Relaxed structures: Pbam Y4C5(010) on Fd-3m C(110)

2 cells of Y4C5(010) on 5 of C(110), with [001] along [001]; the film is strained by −2.8% and −4.2% in the plane and +1.8% along its normal. The learned potential PET-MAD placed the film on the substrate, for up to three pairs of terminations. DFT then relaxed up to 6 Å on each side of the interface, with the rest of the substrate held and the rest of the film rigid, and the same atoms of each slab alone.

The interface (130 C, 10 H and 16 Y atoms), relaxed in r2SCAN+rVV10:
156
Lattice="0 3.5588 0 -12.5823 0 0 0 0 40.32" pbc="T T F"
H -10.067 1.197 7.368
H -7.551 1.197 7.368
H -5.034 1.197 7.368
H -2.518 1.197 7.368
H -0.001 1.197 7.368
H -11.325 3.25 7.369
H -8.808 3.25 7.369
H -6.292 3.25 7.369
H -3.775 3.25 7.369
H -1.259 3.25 7.369
C -10.066 1.797 8.28
C -7.55 1.797 8.28
C -5.033 1.797 8.28
C -2.517 1.797 8.28
C 0 1.797 8.28
C -11.324 2.65 8.28
C -8.808 2.65 8.28
C -6.291 2.65 8.28
C -3.775 2.65 8.28
C -1.258 2.65 8.28
C -11.325 0.003 9.508
C -8.808 0.003 9.508
C -6.292 0.003 9.508
C -3.775 0.003 9.508
C -1.259 0.003 9.508
C -10.066 0.886 9.509
C -7.55 0.886 9.509
C -5.033 0.886 9.509
C -2.517 0.886 9.509
C 0 0.886 9.509
C -10.066 1.778 10.764
C -7.549 1.778 10.764
C -5.033 1.778 10.764
C -2.516 1.778 10.764
C 0 1.778 10.764
C -11.325 2.669 10.764
C -8.808 2.669 10.764
C -6.292 2.669 10.764
C -3.775 2.669 10.764
C -1.259 2.669 10.764
C -11.324 0 12.019
C -8.808 0 12.019
C -6.291 0 12.019
C -3.775 0 12.019
C -1.258 0 12.019
C -10.066 0.89 12.019
C -7.549 0.89 12.019
C -5.033 0.89 12.019
C -2.517 0.89 12.019
C 0 0.89 12.019
C -10.066 1.779 13.277
C -7.549 1.779 13.277
C -5.033 1.779 13.277
C -2.517 1.779 13.277
C 0 1.779 13.277
C -11.324 2.669 13.277
C -8.808 2.669 13.277
C -6.291 2.669 13.277
C -3.775 2.669 13.277
C -1.258 2.669 13.277
C -11.324 0 14.535
C -8.808 0 14.535
C -6.291 0 14.535
C -3.775 0 14.535
C -1.258 0 14.535
C -10.066 0.89 14.535
C -7.549 0.89 14.535
C -5.033 0.89 14.535
C -2.517 0.89 14.535
C 0 0.89 14.535
C -10.066 1.779 15.793
C -7.549 1.779 15.793
C -5.033 1.779 15.793
C -2.517 1.779 15.793
C 0 1.779 15.793
C -11.324 2.669 15.793
C -8.808 2.669 15.793
C -6.291 2.669 15.793
C -3.775 2.669 15.793
C -1.258 2.669 15.793
C -11.324 0 17.052
C -8.808 0 17.052
C -6.291 0 17.052
C -3.775 0 17.052
C -1.258 0 17.052
C -10.066 0.89 17.052
C -7.549 0.89 17.052
C -5.033 0.89 17.052
C -2.517 0.89 17.052
C 0 0.89 17.052
C -10.064 1.775 18.308
C -7.552 1.785 18.324
C -5.038 1.786 18.291
C -2.512 1.781 18.294
C -0.001 1.776 18.32
C -11.324 2.665 18.322
C -8.806 2.671 18.33
C -6.298 2.673 18.324
C -3.775 2.668 18.288
C -1.257 2.661 18.311
C -3.767 0.014 19.512
C -5.019 0.894 19.55
C -2.521 0.875 19.543
C -11.328 0.001 19.595
C -8.802 0.013 19.595
C -6.282 0.028 19.601
C -1.271 0.017 19.594
C -10.065 0.879 19.581
C -7.545 0.894 19.625
C -0.013 0.861 19.601
C -4.997 1.837 20.708
C -2.517 1.793 20.734
C -1.278 2.566 20.738
C -3.749 2.674 20.734
C -10.078 1.795 20.753
C -7.524 1.835 20.844
C -0.037 1.834 20.789
C -11.348 2.64 20.842
C -8.828 2.644 20.874
C -6.258 2.642 20.851
C -3.675 3.452 21.987
C -9.073 3.365 22.173
Y -11.284 1.145 22.705
Y -5.747 1.136 22.744
Y -2.013 1.579 23.174
C -3.751 3.361 23.283
C -9.574 3.084 23.366
C -0.539 3.403 24.041
Y -8.192 1.309 24.226
C -6.486 2.902 24.535
C -12.364 2.558 24.611
C -5.894 1.902 25.195
Y -4.178 3.538 25.706
Y -10.439 3.193 25.905
C -8.973 1.465 26.406
C -2.618 1.66 26.413
Y -1.097 3.404 26.809
Y -7.275 3.256 26.941
C -11.452 3.341 28.32
C -5.161 3.341 28.32
Y -9.605 1.562 28.715
Y -3.314 1.562 28.715
C -8.023 3.343 29.214
C -1.732 3.343 29.214
C -11.123 3.341 29.617
C -4.831 3.341 29.617
Y -6.451 1.561 29.983
Y -0.16 1.561 29.983
C -8.249 3.337 30.534
C -1.958 3.337 30.534
Y -10.484 3.34 31.88
Y -4.193 3.34 31.88
C -12.116 1.559 32.308
C -5.825 1.559 32.308
Y -7.272 3.337 32.833
Y -0.98 3.337 32.833

The strained slab of Pbam Y4C5(010) alone (20 C and 16 Y atoms), relaxed in r2SCAN+rVV10:
36
Lattice="0 3.5588 0 -12.5823 0 0 0 0 24" pbc="T T F"
C -9.593 3.34 6.726
C -3.302 3.337 6.726
Y -11.205 1.562 6.937
Y -4.914 1.56 6.937
C -6.41 3.341 7.608
C -0.119 3.342 7.608
C -9.642 3.343 8.025
C -3.351 3.344 8.025
Y -8.05 1.563 8.395
Y -1.758 1.564 8.395
C -12.366 3.345 8.883
C -6.075 3.345 8.883
Y -10.273 3.343 10.327
Y -3.982 3.344 10.327
C -8.668 1.564 10.77
C -2.376 1.564 10.77
Y -7.117 3.344 11.322
Y -0.826 3.344 11.322
C -11.222 3.343 12.75
C -4.931 3.343 12.75
Y -9.375 1.564 13.145
Y -3.084 1.564 13.145
C -7.793 3.345 13.643
C -1.502 3.345 13.643
C -10.892 3.343 14.047
C -4.601 3.343 14.047
Y -12.512 1.563 14.413
Y -6.22 1.563 14.413
C -8.019 3.339 14.964
C -1.728 3.339 14.964
Y -10.254 3.342 16.31
Y -3.963 3.342 16.31
C -11.886 1.561 16.738
C -5.595 1.561 16.738
Y -7.041 3.34 17.262
Y -0.75 3.34 17.262

The interface (130 C, 10 H and 16 Y atoms), relaxed in r2SCAN+rVV10:
156
Lattice="0 3.5588 0 -12.5823 0 0 0 0 40.32" pbc="T T F"
H -10.067 1.197 7.319
H -7.551 1.197 7.319
H -5.034 1.197 7.319
H -2.518 1.197 7.319
H -0.001 1.197 7.319
H -11.325 3.25 7.32
H -8.808 3.25 7.32
H -6.292 3.25 7.32
H -3.775 3.25 7.32
H -1.259 3.25 7.32
C -10.066 1.797 8.231
C -7.55 1.797 8.231
C -5.033 1.797 8.231
C -2.517 1.797 8.231
C 0 1.797 8.231
C -11.324 2.65 8.231
C -8.808 2.65 8.231
C -6.291 2.65 8.231
C -3.775 2.65 8.231
C -1.258 2.65 8.231
C -11.325 0.003 9.459
C -8.808 0.003 9.459
C -6.292 0.003 9.459
C -3.775 0.003 9.459
C -1.259 0.003 9.459
C -10.066 0.886 9.46
C -7.55 0.886 9.46
C -5.033 0.886 9.46
C -2.517 0.886 9.46
C 0 0.886 9.46
C -10.066 1.778 10.715
C -7.549 1.778 10.715
C -5.033 1.778 10.715
C -2.516 1.778 10.715
C 0 1.778 10.715
C -11.325 2.669 10.715
C -8.808 2.669 10.715
C -6.292 2.669 10.715
C -3.775 2.669 10.715
C -1.259 2.669 10.715
C -11.324 0 11.969
C -8.808 0 11.969
C -6.291 0 11.969
C -3.775 0 11.969
C -1.258 0 11.969
C -10.066 0.89 11.969
C -7.549 0.89 11.969
C -5.033 0.89 11.969
C -2.517 0.89 11.969
C 0 0.89 11.969
C -10.066 1.779 13.228
C -7.549 1.779 13.228
C -5.033 1.779 13.228
C -2.517 1.779 13.228
C 0 1.779 13.228
C -11.324 2.669 13.228
C -8.808 2.669 13.228
C -6.291 2.669 13.228
C -3.775 2.669 13.228
C -1.258 2.669 13.228
C -11.324 0 14.486
C -8.808 0 14.486
C -6.291 0 14.486
C -3.775 0 14.486
C -1.258 0 14.486
C -10.066 0.89 14.486
C -7.549 0.89 14.486
C -5.033 0.89 14.486
C -2.517 0.89 14.486
C 0 0.89 14.486
C -10.066 1.779 15.744
C -7.549 1.779 15.744
C -5.033 1.779 15.744
C -2.517 1.779 15.744
C 0 1.779 15.744
C -11.324 2.669 15.744
C -8.808 2.669 15.744
C -6.291 2.669 15.744
C -3.775 2.669 15.744
C -1.258 2.669 15.744
C -11.324 0 17.002
C -8.808 0 17.002
C -6.291 0 17.002
C -3.775 0 17.002
C -1.258 0 17.002
C -10.066 0.89 17.002
C -7.549 0.89 17.002
C -5.033 0.89 17.002
C -2.517 0.89 17.002
C 0 0.89 17.002
C -5.025 1.803 18.199
C -6.274 2.668 18.234
C -10.063 1.771 18.273
C -7.528 1.756 18.288
C -2.519 1.796 18.278
C -0.011 1.772 18.264
C -8.795 2.646 18.3
C -11.328 2.658 18.268
C -3.775 2.702 18.26
C -1.268 2.668 18.265
C -3.792 0.094 19.546
C -0.026 0.86 19.525
C -5.076 0.982 19.464
C -6.168 3.524 19.473
C -11.344 3.556 19.532
C -1.291 0.016 19.566
C -10.062 0.838 19.557
C -7.514 0.823 19.619
C -2.534 0.914 19.559
C -8.789 3.537 19.587
C -5.29 2.161 20.472
C -10.11 1.852 20.676
C -11.374 2.574 20.719
C -1.316 2.553 20.7
C -0.059 1.762 20.756
C -3.899 2.763 20.79
C -7.635 1.716 20.85
C -2.618 1.854 20.863
C -8.861 2.593 20.864
C -6.461 2.163 21.484
Y -11.151 0.753 22.52
Y -4.51 0.941 22.455
C -6.308 2.676 22.818
Y -7.97 0.872 23.216
Y -1.52 0.95 23.271
C -0.006 2.687 23.342
C -3.804 0.894 24.809
C -9.944 0.861 24.857
Y -5.709 2.665 25.149
Y -12.013 2.647 25.458
C -7.279 0.884 25.576
C -1.015 0.882 25.728
C -10.405 0.868 26.092
C -4.167 0.891 26.099
Y -8.8 2.652 26.612
Y -2.616 2.667 26.596
C -7.057 0.873 26.897
C -0.843 0.884 27.036
Y -11.161 0.881 28.412
Y -4.87 0.881 28.412
C -9.597 2.657 28.941
C -3.306 2.657 28.941
Y -8.007 0.877 29.411
Y -1.716 0.877 29.411
C -12.178 0.876 30.918
C -5.887 0.876 30.918
Y -10.254 2.655 31.343
Y -3.963 2.655 31.343
C -8.613 0.878 31.708
C -2.322 0.878 31.708
C -11.839 0.878 32.202
C -5.548 0.878 32.202
Y -7.105 2.659 32.73
Y -0.814 2.659 32.73
C -8.749 0.875 33
C -2.458 0.875 33

The strained slab of Pbam Y4C5(010) alone (20 C and 16 Y atoms), relaxed in r2SCAN+rVV10:
36
Lattice="0 3.5588 0 -12.5823 0 0 0 0 24" pbc="T T F"
Y -11.074 0.86 6.714
Y -4.782 0.859 6.714
C -12.511 2.639 7.207
C -6.22 2.639 7.207
Y -7.821 0.859 7.66
Y -1.529 0.859 7.659
C -10.112 0.859 9.028
C -3.82 0.859 9.028
Y -11.85 2.639 9.532
Y -5.559 2.639 9.532
C -7.188 0.86 9.959
C -0.897 0.86 9.959
C -10.263 0.86 10.36
C -3.972 0.86 10.36
Y -8.713 2.639 10.837
Y -2.422 2.639 10.837
C -6.765 0.86 11.219
C -0.474 0.86 11.219
Y -10.945 0.862 12.672
Y -4.654 0.862 12.672
C -9.382 2.637 13.2
C -3.09 2.637 13.2
Y -7.791 0.857 13.671
Y -1.5 0.857 13.671
C -11.962 0.856 15.178
C -5.671 0.856 15.178
Y -10.038 2.636 15.603
Y -3.747 2.636 15.603
C -8.397 0.858 15.967
C -2.106 0.858 15.967
C -11.623 0.859 16.461
C -5.332 0.859 16.461
Y -6.889 2.639 16.99
Y -0.598 2.639 16.99
C -8.533 0.856 17.26
C -2.242 0.856 17.26
